Monoclinic SrPbBr4 from first principles

SrPbBr4 was derived from SrGeBr4 (P2/m; itself a constructed crystal) by replacing Ge by Pb.

How was it computed?
Our DFT code relaxed the cell in r2SCAN+rVV10, with our DFT code's soft PAW datasets, plane waves to 500 eV, Gaussian smearing of 0.02 eV. That geometry also served for the hybrid HSE06 (our DFT code) and MGGAC (VASP). A copy was also relaxed with rVV10 (our DFT code).

Computing times, on virtual CPUs of a shared AMD EPYC server
Method | k-points | One run
r2SCAN+rVV10 (our DFT code) | 5×6×4 | 50 s on 1 CPU
r2SCAN+rVV10 (VASP) | 5×6×4 | not given
rVV10 (our DFT code) | 5×6×4 | 38 s on 1 CPU
SCAN (GPAW) | 5×6×4 | not given
MGGAC (VASP) | 5×6×4 | not given
PBE0 (VASP) | 3×4×2 | not given
HSE06 (our DFT code) | 3×4×2 | 38 s on 1 CPU
HSE06+BSE (VASP) | 5×8×4 | not given
One run is the wall time to compute the 6-atom cell from scratch, at fixed geometry with those k-points, plus any analysis of its bands, orbitals and charges, which differs between methods. The time of a method with +BSE in its name includes its semilocal bands and screening, but not the run whose gap it borrows.

Spin-orbit coupling is left out of the properties listed below, though the crystal holds Pb. The formation energy's elemental references include the Br2 molecule. MGGAC is a meta-GGA whose exchange comes from a model hole and depends on the kinetic energy density alone.

Where are the atoms?
data_SrPbBr4
_symmetry_space_group_name_H-M 'P2/m'
_symmetry_Int_Tables_number 10
_cell_length_a 6.193
_cell_length_b 4.473
_cell_length_c 7.765
_cell_angle_alpha 90
_cell_angle_beta 90.14
_cell_angle_gamma 90
loop_
_atom_site_label
_atom_site_fract_x
_atom_site_fract_y
_atom_site_fract_z
Pb1 0 0.5 0.5
Br1 0.2603 0 0.3337
Br2 0.7411 0.5 0.1673
Sr1 0 0 0

Sr has 6 Br at 3.04 to 3.05 Å; Pb has 6 Br at 3.04 to 3.05 Å.

What does the calculation predict?
Property | r2SCAN+rVV10 | HSE06 | rVV10 | MGGAC
Band gap (eV) | 3.55 | 4.05 | 2.98 | 3.95
Formation energy (eV/atom) | −1.901 | n/a | −1.788 | n/a
Volume per atom (Å³) | 35.85 | n/a | 35.90 | n/a
Bulk modulus (GPa) | n/a | n/a | 17 | n/a
Harmonic-mean electron mass (m_e) | 0.705 | n/a | 0.684 | 0.797
Harmonic-mean hole mass (m_e) | 1.10 | n/a | 0.99 | 1.23

In r2SCAN+rVV10 the gap is indirect; the valence edge is mainly Br p; the conduction edge is mainly Pb p. Excitons were added by the Bethe-Salpeter equation (HSE06+BSE, in VASP), on r2SCAN bands moved rigidly to the gap of HSE06. In tests, such excitons' binding energies lay 10 to 90% above those of published calculations. The ions are held still. In a polar crystal their screening weakens the real binding, at times severalfold if it is well under 1 eV. The equation's k-mesh and limited bands can put its refractive index 5% off, or 10% near the absorption edge. HSE06's gap is often 1 to 3 eV too narrow in a wide-gap crystal, and about 1 eV in a thin film, which puts the excitons too low by as much, and an index up to 15% too high. In HSE06+BSE, the lowest direct exciton's binding energy is 0.69 eV, the lowest bright exciton's energy is 3.60 eV and the mean refractive index at 589 nm is 2.20. The binding energy counts from the smallest direct gap, and that exciton is bright.

What is known of its stability?
At 0 K, r2SCAN+rVV10 finds no imaginary vibration at the zone centre.